Relaxed structures from a DFT study of Pt on Ru's site at the prismatic ⟨a⟩ edge dislocation in Ru (P63/mmc)

They can include metastable forms and reference structures, such as a clean host or a free molecule. Learned potentials proposed many of the starting structures, and made any amorphous part.

The defect in the dipole's cell (PtRu647), relaxed in PBEsol with the first 422 atoms held:
648
Lattice="36.5623 0 0 1.2785 27.9945 0 0 0 8.4954" pbc="T T T"
Ru 33.139 1.44 0.001
Ru 16.396 1.511 0.001
Ru 13.59 1.647 0.001
Ru 35.95 1.571 0.001
Ru 2.203 1.706 0.001
Ru 5.069 1.844 0.001
Ru 10.767 1.772 0.001
Ru 7.897 1.909 0.001
Ru 20.654 3.629 0.001
Ru 28.887 3.576 0.001
Ru 17.89 3.741 0.001
Ru 31.65 3.666 0.001
Ru 34.426 3.784 0.001
Ru 0.657 3.914 0.001
Ru 15.121 3.865 0.001
Ru 12.313 3.998 0.001
Ru 3.474 4.056 0.001
Ru 9.509 4.143 0.001
Ru 6.395 4.243 0.001
Ru 22.066 5.915 0.001
Ru 24.777 5.869 0.001
Ru 27.488 5.876 0.001
Ru 30.207 5.932 0.001
Ru 19.352 6 0.001
Ru 32.933 6.026 0.001
Ru 16.627 6.112 0.001
Ru 35.669 6.143 0.001
Ru 13.882 6.231 0.001
Ru 1.887 6.271 0.001
Ru 4.671 6.44 0
Ru 8.126 6.424 0.002
Ru 11.076 6.373 0.001
Ru 23.445 8.224 0.001
Ru 26.122 8.202 0.002
Ru 28.802 8.229 0.001
Ru 20.774 8.295 0.001
Ru 31.477 8.304 0.001
Ru 18.115 8.397 0.001
Ru 34.137 8.417 0.001
Ru 15.479 8.521 0.001
Ru 36.764 8.554 0.001
Ru 2.775 8.739 0.001
Ru 12.884 8.674 0.001
Ru 5.314 8.927 0
Ru 10.343 8.872 0.001
Ru 7.816 8.973 0
Ru 24.787 10.545 0.002
Ru 27.44 10.544 0.001
Ru 22.142 10.601 0.001
Ru 30.089 10.6 0.002
Ru 19.509 10.702 0.001
Ru 32.725 10.705 0.001
Ru 16.89 10.828 0.001
Ru 35.343 10.842 0.001
Ru 1.378 11.002 0.001
Ru 14.286 10.968 0.001
Ru 11.699 11.111 0
Ru 3.963 11.15 0
Ru 9.12 11.232 0
Ru 6.54 11.268 0
Ru 18.256 13.143 0.001
Ru 33.964 13.14 0.001
Ru 15.657 13.281 0.001
Ru 36.562 13.297 0.001
Ru 2.6 13.446 0.001
Ru 13.059 13.422 0.001
Ru 10.453 13.534 0
Ru 5.211 13.555 0
Ru 7.834 13.588 0
Ru 17.01 15.596 0.001
Ru 35.2 15.591 0.001
Ru 1.245 15.732 0.001
Ru 14.404 15.726 0.001
Ru 3.868 15.844 0.001
Ru 11.784 15.834 0.001
Ru 6.508 15.903 0
Ru 9.151 15.898 0
Ru 15.769 18.034 0.001
Ru 36.43 18.025 0.001
Ru 2.503 18.141 0.001
Ru 13.133 18.141 0.001
Ru 5.159 18.216 0.001
Ru 7.822 18.243 0
Ru 10.483 18.217 0.001
Ru 1.092 20.422 0.001
Ru 14.523 20.439 0.001
Ru 3.776 20.514 0.001
Ru 11.845 20.524 0.001
Ru 6.469 20.566 0.001
Ru 9.158 20.57 0.001
Ru 2.343 22.786 0.001
Ru 13.249 22.813 0.001
Ru 5.077 22.868 0.001
Ru 7.804 22.904 0.001
Ru 10.526 22.884 0.001
Ru 37.432 25.022 0.001
Ru 3.651 25.136 0.001
Ru 14.694 25.067 0.001
Ru 6.417 25.216 0.001
Ru 9.171 25.229 0.001
Ru 11.925 25.176 0.001
Ru 35.924 27.229 0.001
Ru 16.175 27.292 0.001
Ru 2.173 27.36 0.001
Ru 13.38 27.418 0.001
Ru 4.981 27.483 0.001
Ru 10.567 27.534 0.001
Ru 7.786 27.562 0.001
Ru 14.957 0.839 2.125
Ru 34.579 0.771 2.125
Ru 0.827 0.902 2.125
Ru 3.659 1.037 2.125
Ru 12.157 0.965 2.125
Ru 6.496 1.134 2.125
Ru 9.307 1.102 2.125
Ru 19.245 2.928 2.125
Ru 30.288 2.863 2.125
Ru 16.472 3.05 2.125
Ru 33.07 2.978 2.125
Ru 35.86 3.106 2.125
Ru 2.108 3.243 2.125
Ru 13.678 3.187 2.125
Ru 10.872 3.315 2.124
Ru 4.968 3.399 2.125
Ru 7.934 3.515 2.124
Ru 23.413 5.112 2.125
Ru 26.134 5.093 2.125
Ru 28.861 5.13 2.125
Ru 20.689 5.183 2.125
Ru 31.595 5.213 2.125
Ru 17.957 5.288 2.125
Ru 34.339 5.323 2.125
Ru 0.541 5.446 2.125
Ru 15.217 5.404 2.125
Ru 12.43 5.527 2.125
Ru 3.346 5.568 2.125
Ru 6.318 5.638 2.125
Ru 9.603 5.611 2.124
Ru 24.779 7.427 2.125
Ru 27.469 7.432 2.125
Ru 22.092 7.472 2.125
Ru 30.161 7.484 2.125
Ru 19.414 7.556 2.125
Ru 32.845 7.577 2.125
Ru 16.748 7.666 2.125
Ru 35.508 7.695 2.125
Ru 1.57 7.84 2.125
Ru 14.112 7.795 2.125
Ru 4.108 8.04 2.125
Ru 6.596 8.019 2.122
Ru 11.534 7.96 2.124
Ru 9.025 8.075 2.125
Ru 23.453 9.779 2.125
Ru 26.115 9.755 2.125
Ru 28.778 9.782 2.125
Ru 20.803 9.855 2.125
Ru 31.433 9.858 2.125
Ru 18.169 9.961 2.125
Ru 34.069 9.974 2.125
Ru 15.552 10.085 2.125
Ru 36.681 10.11 2.125
Ru 12.957 10.219 2.124
Ru 2.706 10.267 2.124
Ru 5.28 10.43 2.124
Ru 10.38 10.374 2.124
Ru 7.823 10.495 2.124
Ru 19.533 12.269 2.125
Ru 32.691 12.267 2.125
Ru 16.926 12.399 2.125
Ru 35.298 12.409 2.125
Ru 14.328 12.541 2.125
Ru 1.331 12.571 2.125
Ru 3.927 12.704 2.124
Ru 11.735 12.678 2.124
Ru 6.529 12.803 2.124
Ru 9.135 12.777 2.124
Ru 15.679 14.852 2.125
Ru 36.534 14.86 2.125
Ru 2.579 14.997 2.124
Ru 13.073 14.981 2.124
Ru 5.198 15.096 2.124
Ru 7.83 15.126 2.124
Ru 10.457 15.081 2.124
Ru 1.212 17.295 2.125
Ru 14.427 17.294 2.125
Ru 3.847 17.399 2.124
Ru 11.796 17.395 2.124
Ru 6.497 17.454 2.124
Ru 9.149 17.451 2.124
Ru 2.46 19.695 2.125
Ru 13.163 19.7 2.124
Ru 5.136 19.769 2.124
Ru 7.815 19.795 2.124
Ru 10.493 19.772 2.124
Ru 1.005 21.973 2.125
Ru 14.585 21.995 2.125
Ru 3.73 22.066 2.125
Ru 6.45 22.121 2.124
Ru 9.16 22.127 2.124
Ru 11.872 22.081 2.124
Ru 2.289 24.333 2.125
Ru 5.052 24.422 2.124
Ru 10.537 24.442 2.125
Ru 13.284 24.367 2.125
Ru 7.796 24.463 2.124
Ru 14.748 26.611 2.125
Ru 37.363 26.559 2.125
Ru 3.606 26.682 2.125
Ru 11.949 26.733 2.125
Ru 6.4 26.777 2.125
Ru 9.174 26.795 2.124
Ru 33.139 1.44 4.249
Ru 16.396 1.511 4.249
Ru 13.59 1.647 4.249
Ru 35.95 1.571 4.249
Ru 2.203 1.706 4.249
Ru 5.069 1.844 4.248
Ru 10.767 1.772 4.249
Ru 7.897 1.909 4.248
Ru 20.654 3.629 4.249
Ru 28.887 3.576 4.249
Ru 17.89 3.741 4.249
Ru 31.65 3.666 4.249
Ru 34.426 3.784 4.249
Ru 0.657 3.914 4.249
Ru 15.121 3.864 4.249
Ru 12.313 3.998 4.249
Ru 3.474 4.056 4.248
Ru 9.509 4.143 4.249
Ru 6.395 4.243 4.249
Ru 22.066 5.915 4.249
Ru 24.777 5.869 4.249
Ru 27.488 5.876 4.249
Ru 30.207 5.932 4.249
Ru 19.352 6 4.249
Ru 32.933 6.026 4.249
Ru 16.627 6.112 4.249
Ru 35.669 6.143 4.249
Ru 13.882 6.231 4.248
Ru 1.887 6.271 4.248
Ru 4.671 6.439 4.248
Ru 8.126 6.424 4.25
Ru 11.076 6.373 4.249
Ru 23.445 8.224 4.249
Ru 26.122 8.202 4.249
Ru 28.802 8.229 4.249
Ru 20.774 8.295 4.249
Ru 31.477 8.304 4.249
Ru 18.115 8.397 4.249
Ru 34.137 8.417 4.249
Ru 15.479 8.521 4.249
Ru 36.764 8.554 4.249
Ru 2.775 8.739 4.248
Ru 12.884 8.674 4.248
Ru 5.314 8.927 4.248
Ru 10.343 8.872 4.249
Ru 7.816 8.973 4.247
Ru 24.787 10.545 4.249
Ru 27.44 10.544 4.249
Ru 22.142 10.601 4.249
Ru 30.089 10.6 4.249
Ru 19.509 10.702 4.249
Ru 32.725 10.705 4.249
Ru 16.89 10.828 4.249
Ru 35.343 10.842 4.249
Ru 1.378 11.002 4.248
Ru 14.286 10.968 4.249
Ru 11.699 11.111 4.248
Ru 3.963 11.15 4.248
Ru 9.12 11.232 4.248
Ru 6.54 11.268 4.248
Ru 18.256 13.143 4.249
Ru 33.964 13.14 4.249
Ru 15.657 13.281 4.249
Ru 36.562 13.297 4.249
Ru 2.6 13.446 4.248
Ru 13.059 13.422 4.248
Ru 10.453 13.534 4.248
Ru 5.211 13.555 4.248
Ru 7.834 13.588 4.248
Ru 17.01 15.596 4.249
Ru 35.2 15.591 4.249
Ru 1.245 15.732 4.248
Ru 14.404 15.726 4.248
Ru 3.868 15.844 4.248
Ru 11.784 15.834 4.248
Ru 6.508 15.903 4.248
Ru 9.151 15.898 4.248
Ru 15.769 18.034 4.249
Ru 36.43 18.025 4.249
Ru 2.503 18.141 4.248
Ru 13.133 18.141 4.248
Ru 5.159 18.216 4.248
Ru 7.822 18.243 4.248
Ru 10.483 18.217 4.248
Ru 1.092 20.422 4.249
Ru 14.523 20.439 4.248
Ru 3.776 20.514 4.248
Ru 11.845 20.524 4.248
Ru 6.469 20.566 4.248
Ru 9.158 20.57 4.248
Ru 2.343 22.786 4.249
Ru 13.249 22.813 4.248
Ru 5.077 22.868 4.248
Ru 7.804 22.904 4.248
Ru 10.526 22.884 4.248
Ru 37.432 25.022 4.249
Ru 3.651 25.136 4.249
Ru 14.694 25.067 4.249
Ru 6.417 25.216 4.248
Ru 9.171 25.229 4.248
Ru 11.925 25.176 4.248
Ru 35.924 27.229 4.249
Ru 16.175 27.292 4.249
Ru 2.173 27.36 4.249
Ru 13.38 27.418 4.249
Ru 4.981 27.483 4.249
Ru 10.567 27.534 4.248
Ru 7.786 27.562 4.248
Ru 14.957 0.839 6.372
Ru 34.579 0.771 6.373
Ru 0.827 0.902 6.372
Ru 3.659 1.037 6.372
Ru 12.157 0.965 6.373
Ru 6.496 1.134 6.372
Ru 9.307 1.102 6.372
Ru 19.245 2.928 6.373
Ru 30.288 2.863 6.373
Ru 16.472 3.05 6.373
Ru 33.07 2.978 6.373
Ru 35.86 3.106 6.372
Ru 2.108 3.243 6.372
Ru 13.678 3.187 6.373
Ru 10.872 3.315 6.372
Ru 4.968 3.399 6.372
Ru 7.934 3.515 6.372
Ru 23.413 5.112 6.373
Ru 26.134 5.093 6.373
Ru 28.861 5.13 6.373
Ru 20.689 5.183 6.373
Ru 31.595 5.213 6.373
Ru 17.957 5.288 6.373
Ru 34.339 5.323 6.372
Ru 0.541 5.446 6.372
Ru 15.217 5.404 6.373
Ru 12.43 5.527 6.373
Ru 3.346 5.568 6.373
Ru 6.318 5.638 6.373
Ru 9.602 5.611 6.372
Ru 24.779 7.427 6.373
Ru 27.469 7.432 6.373
Ru 22.092 7.472 6.373
Ru 30.161 7.484 6.373
Ru 19.414 7.556 6.373
Ru 32.845 7.577 6.372
Ru 16.748 7.666 6.373
Ru 35.508 7.695 6.373
Ru 1.57 7.84 6.373
Ru 14.112 7.795 6.372
Ru 4.108 8.04 6.372
Ru 6.596 8.019 6.37
Ru 11.534 7.96 6.372
Ru 9.025 8.075 6.372
Ru 23.453 9.779 6.373
Ru 26.115 9.755 6.373
Ru 28.778 9.782 6.373
Ru 20.803 9.855 6.373
Ru 31.433 9.858 6.373
Ru 18.169 9.961 6.373
Ru 34.069 9.974 6.373
Ru 15.552 10.085 6.372
Ru 36.681 10.11 6.372
Ru 12.957 10.219 6.372
Ru 2.706 10.267 6.372
Ru 5.28 10.43 6.371
Ru 10.38 10.374 6.372
Ru 7.823 10.495 6.371
Ru 19.533 12.269 6.373
Ru 32.691 12.267 6.373
Ru 16.926 12.399 6.372
Ru 35.298 12.409 6.372
Ru 14.328 12.541 6.372
Ru 1.331 12.571 6.372
Ru 3.927 12.704 6.372
Ru 11.735 12.678 6.372
Ru 6.529 12.803 6.371
Ru 9.135 12.777 6.371
Ru 15.679 14.852 6.372
Ru 36.534 14.86 6.372
Ru 2.579 14.997 6.372
Ru 13.073 14.981 6.372
Ru 5.198 15.096 6.371
Ru 7.83 15.126 6.372
Ru 10.457 15.081 6.371
Ru 1.212 17.295 6.372
Ru 14.427 17.294 6.372
Ru 3.847 17.399 6.372
Ru 11.796 17.395 6.372
Ru 6.497 17.454 6.372
Ru 9.149 17.451 6.372
Ru 2.46 19.695 6.372
Ru 13.163 19.7 6.372
Ru 5.136 19.769 6.372
Ru 7.815 19.795 6.372
Ru 10.493 19.772 6.372
Ru 1.005 21.973 6.372
Ru 14.585 21.995 6.372
Ru 3.73 22.066 6.372
Ru 6.45 22.121 6.372
Ru 9.16 22.127 6.372
Ru 11.872 22.081 6.372
Ru 2.289 24.333 6.372
Ru 5.052 24.422 6.372
Ru 10.537 24.442 6.372
Ru 13.284 24.367 6.372
Ru 7.796 24.463 6.372
Ru 14.748 26.611 6.372
Ru 37.363 26.559 6.372
Ru 3.606 26.682 6.372
Ru 11.949 26.733 6.372
Ru 6.4 26.777 6.372
Ru 9.174 26.795 6.372
Ru 24.767 1.195 0.001
Ru 27.54 1.216 0.001
Ru 21.993 1.255 0.001
Ru 30.337 1.319 0.002
Ru 19.19 1.385 0.002
Ru 26.141 3.531 0.002
Ru 23.402 3.551 0.001
Ru 23.478 12.914 0.002
Ru 26.106 12.872 0.002
Ru 28.739 12.903 0.002
Ru 20.863 13.014 0.001
Ru 31.356 13.004 0.001
Ru 24.799 15.216 0.002
Ru 27.407 15.197 0.001
Ru 22.2 15.318 0.001
Ru 30.009 15.298 0.001
Ru 32.604 15.43 0.001
Ru 19.608 15.452 0.001
Ru 26.109 17.498 0.005
Ru 23.553 17.621 0.003
Ru 28.652 17.578 0.003
Ru 31.229 17.735 0.001
Ru 20.975 17.772 0.002
Ru 18.383 17.909 0.001
Ru 33.816 17.889 0.001
Ru 24.901 19.931 0.018
Ru 22.39 20.031 0.004
Ru 27.329 19.971 0.008
Ru 29.826 19.962 0.002
Ru 19.819 20.199 0.004
Ru 32.367 20.164 0.002
Ru 17.186 20.328 0
Ru 34.993 20.303 0.001
Ru 27.719 22.329 0.001
Ru 24.287 22.363 0.008
Ru 30.622 22.432 0.004
Ru 21.49 22.469 0.005
Ru 18.712 22.591 0
Ru 33.414 22.555 0.001
Ru 15.978 22.708 0.001
Ru 36.166 22.677 0.001
Ru 26.025 24.435 0.003
Ru 29.004 24.613 0.009
Ru 23.051 24.683 0.004
Ru 20.252 24.81 0.001
Ru 31.846 24.759 0.001
Ru 17.463 24.946 0.001
Ru 34.65 24.896 0.002
Ru 27.441 26.85 0.002
Ru 24.641 26.875 0.002
Ru 30.289 26.965 0.001
Ru 33.118 27.1 0.001
Ru 18.979 27.158 0.002
Ru 26.15 0.427 2.125
Ru 23.377 0.451 2.125
Ru 28.962 0.517 2.125
Ru 20.559 0.576 2.125
Ru 31.768 0.641 2.125
Ru 17.764 0.704 2.125
Ru 22.016 2.816 2.125
Ru 24.768 2.764 2.125
Ru 27.521 2.779 2.125
Ru 24.786 12.099 2.125
Ru 27.43 12.095 2.125
Ru 22.152 12.162 2.125
Ru 30.068 12.156 2.125
Ru 26.102 14.41 2.126
Ru 28.726 14.445 2.126
Ru 23.482 14.46 2.125
Ru 20.876 14.572 2.125
Ru 31.335 14.555 2.125
Ru 18.278 14.713 2.125
Ru 33.935 14.704 2.125
Ru 27.394 16.73 2.126
Ru 24.813 16.761 2.125
Ru 22.235 16.883 2.125
Ru 29.971 16.854 2.126
Ru 19.647 17.024 2.125
Ru 32.558 16.997 2.125
Ru 17.046 17.166 2.125
Ru 35.156 17.157 2.125
Ru 26.118 19.021 2.125
Ru 23.589 19.126 2.125
Ru 28.618 19.081 2.126
Ru 21.046 19.318 2.125
Ru 31.159 19.268 2.125
Ru 33.735 19.446 2.125
Ru 18.453 19.472 2.125
Ru 15.82 19.597 2.125
Ru 36.363 19.581 2.125
Ru 29.336 21.548 2.126
Ru 22.826 21.614 2.125
Ru 25.798 21.575 2.124
Ru 32.073 21.733 2.125
Ru 20.042 21.765 2.125
Ru 17.304 21.882 2.125
Ru 34.842 21.855 2.125
Ru 27.598 23.74 2.125
Ru 24.406 23.842 2.125
Ru 21.616 24.001 2.125
Ru 30.479 23.952 2.126
Ru 18.811 24.131 2.125
Ru 33.296 24.088 2.125
Ru 36.079 24.216 2.125
Ru 16.046 24.255 2.125
Ru 26.048 26.053 2.125
Ru 23.171 26.22 2.125
Ru 28.877 26.155 2.126
Ru 20.345 26.349 2.125
Ru 31.747 26.296 2.125
Ru 34.556 26.431 2.125
Ru 17.541 26.485 2.125
Ru 24.767 1.195 4.249
Ru 27.54 1.216 4.249
Ru 21.993 1.255 4.249
Ru 30.337 1.319 4.248
Ru 19.19 1.385 4.249
Ru 26.141 3.531 4.249
Ru 23.402 3.551 4.249
Ru 23.478 12.914 4.249
Ru 26.106 12.872 4.249
Ru 28.739 12.903 4.249
Ru 20.863 13.014 4.249
Ru 31.356 13.004 4.249
Ru 24.799 15.216 4.25
Ru 22.2 15.318 4.249
Ru 30.009 15.298 4.25
Ru 32.604 15.43 4.249
Ru 19.608 15.452 4.249
Ru 26.108 17.498 4.246
Ru 23.553 17.621 4.248
Ru 28.652 17.578 4.248
Ru 31.229 17.736 4.25
Ru 20.975 17.772 4.249
Ru 18.383 17.909 4.25
Ru 33.816 17.889 4.249
Ru 24.9 19.931 4.231
Ru 22.39 20.031 4.247
Ru 27.329 19.971 4.245
Ru 29.826 19.961 4.248
Ru 19.819 20.199 4.246
Ru 32.367 20.164 4.248
Ru 17.186 20.328 4.25
Ru 34.993 20.303 4.249
Ru 24.289 22.363 4.243
Ru 30.622 22.432 4.247
Ru 21.49 22.469 4.244
Ru 18.712 22.591 4.25
Ru 33.414 22.555 4.249
Ru 15.978 22.708 4.249
Ru 36.166 22.677 4.249
Ru 29.003 24.613 4.242
Ru 23.051 24.683 4.246
Ru 20.253 24.81 4.249
Ru 31.846 24.759 4.25
Ru 17.463 24.946 4.248
Ru 34.649 24.896 4.249
Ru 27.441 26.85 4.248
Ru 24.641 26.875 4.248
Ru 30.288 26.965 4.25
Ru 33.118 27.1 4.249
Ru 18.979 27.158 4.248
Ru 27.407 15.197 4.251
Ru 27.718 22.329 4.25
Ru 26.026 24.436 4.25
Ru 21.782 27.028 4.251
Ru 26.153 0.427 6.373
Ru 23.376 0.451 6.373
Ru 28.965 0.521 6.373
Ru 20.558 0.579 6.373
Ru 31.767 0.641 6.373
Ru 17.764 0.704 6.373
Ru 22.017 2.816 6.373
Ru 24.768 2.763 6.373
Ru 27.521 2.779 6.373
Ru 24.786 12.099 6.373
Ru 27.43 12.096 6.373
Ru 22.152 12.162 6.373
Ru 30.068 12.156 6.373
Ru 26.101 14.41 6.373
Ru 28.726 14.444 6.373
Ru 23.482 14.459 6.373
Ru 20.876 14.573 6.373
Ru 31.335 14.555 6.373
Ru 18.279 14.713 6.373
Ru 33.935 14.704 6.373
Ru 27.39 16.735 6.373
Ru 24.813 16.76 6.373
Ru 22.237 16.888 6.373
Ru 29.968 16.856 6.373
Ru 19.647 17.023 6.373
Ru 32.557 16.997 6.373
Ru 17.046 17.166 6.373
Ru 35.155 17.157 6.373
Ru 26.109 19.01 6.373
Ru 23.587 19.124 6.372
Ru 28.613 19.082 6.373
Ru 21.045 19.319 6.373
Ru 31.156 19.271 6.373
Ru 33.733 19.446 6.373
Ru 18.454 19.473 6.373
Ru 15.821 19.597 6.372
Ru 36.362 19.581 6.373
Ru 29.359 21.545 6.373
Ru 22.777 21.598 6.372
Pt 25.913 21.626 6.374
Ru 32.073 21.737 6.373
Ru 20.054 21.769 6.373
Ru 17.302 21.881 6.373
Ru 34.843 21.855 6.373
Ru 27.64 23.779 6.373
Ru 24.39 23.852 6.372
Ru 21.618 24.001 6.372
Ru 30.474 23.954 6.373
Ru 18.809 24.131 6.372
Ru 33.299 24.088 6.373
Ru 36.078 24.216 6.373
Ru 16.047 24.255 6.372
Ru 26.046 26.056 6.373
Ru 23.178 26.212 6.372
Ru 28.878 26.151 6.373
Ru 20.343 26.349 6.372
Ru 31.747 26.297 6.373
Ru 34.556 26.431 6.373
Ru 17.542 26.486 6.372
Ru 21.782 27.028 8.494
